Relaxed structures: Ge/Si0.15625Ge0.84375 on Si0.03Ge0.97(001)

Each layer is strained to the substrate's lattice, and an alloy is one quasirandom cell.

Bulk Si0.15625Ge0.84375, strained in its (001) plane (27 Ge and 5 Si atoms), relaxed in r2SCAN+rVV10:
32
Lattice="7.9818 0 0 0 7.9818 0 0 0 11.1731" pbc="T T T"
Ge 3.995 0.004 0.704
Si 7.977 0.009 0.712
Ge 3.995 3.986 0.703
Ge 7.976 3.982 0.712
Ge 1.968 0.006 2.084
Ge 6.014 0.033 2.108
Ge 1.995 3.986 2.108
Ge 5.986 3.959 2.131
Ge 2.011 1.99 3.521
Si 5.973 1.991 3.52
Ge 1.982 5.991 3.497
Ge 5.999 5.991 3.498
Si 4.018 1.991 4.86
Ge 7.954 1.995 4.912
Ge 3.991 5.991 4.881
Ge 7.981 5.986 4.936
Ge 3.996 0.032 6.255
Si 7.978 0.005 6.279
Ge 3.996 3.959 6.255
Si 7.978 3.986 6.279
Ge 1.971 0.009 7.645
Ge 6.012 0.004 7.652
Ge 1.967 3.982 7.652
Ge 6.016 3.986 7.659
Ge 1.981 1.991 9.072
Ge 6.001 1.991 9.072
Ge 1.985 5.991 9.065
Ge 5.997 5.991 9.065
Ge 0 1.967 10.499
Ge 3.991 1.995 10.46
Ge 3.995 5.987 10.466
Ge 7.977 6.015 10.506

A superlattice of the two layers (88 Ge and 8 Si atoms), relaxed in r2SCAN:
96
Lattice="7.9818 0 0 0 7.9818 0 0 0 33.7266" pbc="T T T"
Ge 3.997 0.035 0.697
Ge 7.977 0.008 0.723
Ge 3.998 3.957 0.682
Ge 7.977 3.983 0.721
Ge 2.002 0.013 2.118
Ge 5.981 0.006 2.13
Ge 2.005 3.978 2.112
Ge 5.978 3.985 2.124
Ge 1.998 1.997 3.544
Ge 5.984 1.997 3.546
Ge 2.004 5.985 3.519
Ge 5.978 5.985 3.533
Ge 0.003 5.985 4.937
Ge 0 1.996 4.955
Ge 3.99 1.996 4.96
Ge 3.987 5.986 4.952
Ge 0.001 3.995 6.363
Ge 3.989 3.992 6.368
Ge 0.001 7.978 6.363
Ge 3.989 7.98 6.368
Ge 1.994 3.992 7.781
Ge 5.987 3.993 7.779
Ge 1.995 7.98 7.782
Ge 5.987 7.98 7.78
Ge 1.995 1.996 9.195
Ge 5.986 1.996 9.195
Ge 1.995 5.985 9.196
Ge 5.986 5.985 9.196
Ge 0 1.996 10.609
Ge 3.989 1.998 10.612
Ge 0 5.986 10.608
Ge 3.99 5.983 10.61
Ge 0 3.992 12.023
Ge 3.989 3.993 12.035
Ge 0 7.98 12.021
Ge 3.989 7.979 12.021
Ge 1.988 3.995 13.448
Ge 5.993 3.992 13.443
Ge 1.994 7.977 13.437
Ge 5.986 7.98 13.431
Ge 1.991 1.99 14.849
Ge 5.99 1.99 14.847
Ge 1.988 5.992 14.868
Ge 5.993 5.992 14.854
Ge 3.991 1.994 16.252
Ge 7.98 1.966 16.27
Ge 3.998 5.988 16.265
Ge 7.973 6.016 16.296
Ge 3.996 0.006 17.671
Si 7.975 0.013 17.669
Ge 3.996 3.985 17.67
Ge 7.975 3.977 17.668
Ge 1.965 0.009 19.045
Ge 6.016 0.035 19.071
Ge 1.992 3.984 19.069
Ge 5.988 3.957 19.095
Ge 2.01 1.991 20.484
Si 5.974 1.991 20.485
Ge 1.98 5.992 20.457
Ge 6.002 5.992 20.458
Si 4.018 1.991 21.823
Ge 3.991 5.991 21.839
Ge 7.955 1.996 21.875
Ge -0.001 5.987 21.897
Ge 3.997 0.031 23.217
Si 7.979 0.005 23.24
Ge 3.997 3.961 23.217
Si 7.979 3.986 23.241
Ge 1.971 0.009 24.608
Ge 6.013 0.004 24.614
Ge 1.967 3.982 24.614
Ge 6.017 3.987 24.621
Ge 1.981 1.991 26.034
Ge 6.002 1.991 26.034
Ge 1.985 5.991 26.028
Ge 5.998 5.991 26.028
Ge 3.991 1.995 27.419
Ge 3.995 5.987 27.425
Ge 0 1.968 27.466
Ge 7.978 6.013 27.472
Ge 3.996 0.004 28.833
Ge 3.996 3.987 28.834
Si 7.978 0.008 28.854
Ge 7.977 3.982 28.857
Ge 1.974 0.005 30.22
Ge 6.008 0.032 30.243
Ge 2.002 3.985 30.247
Ge 5.979 3.959 30.27
Ge 1.992 5.993 31.636
Ge 5.99 5.992 31.636
Ge 2.021 1.989 31.659
Si 5.963 1.989 31.656
Si 4.019 1.988 33.015
Ge 7.953 1.995 33.022
Ge 3.992 5.995 33.039
Ge 7.981 5.987 33.05
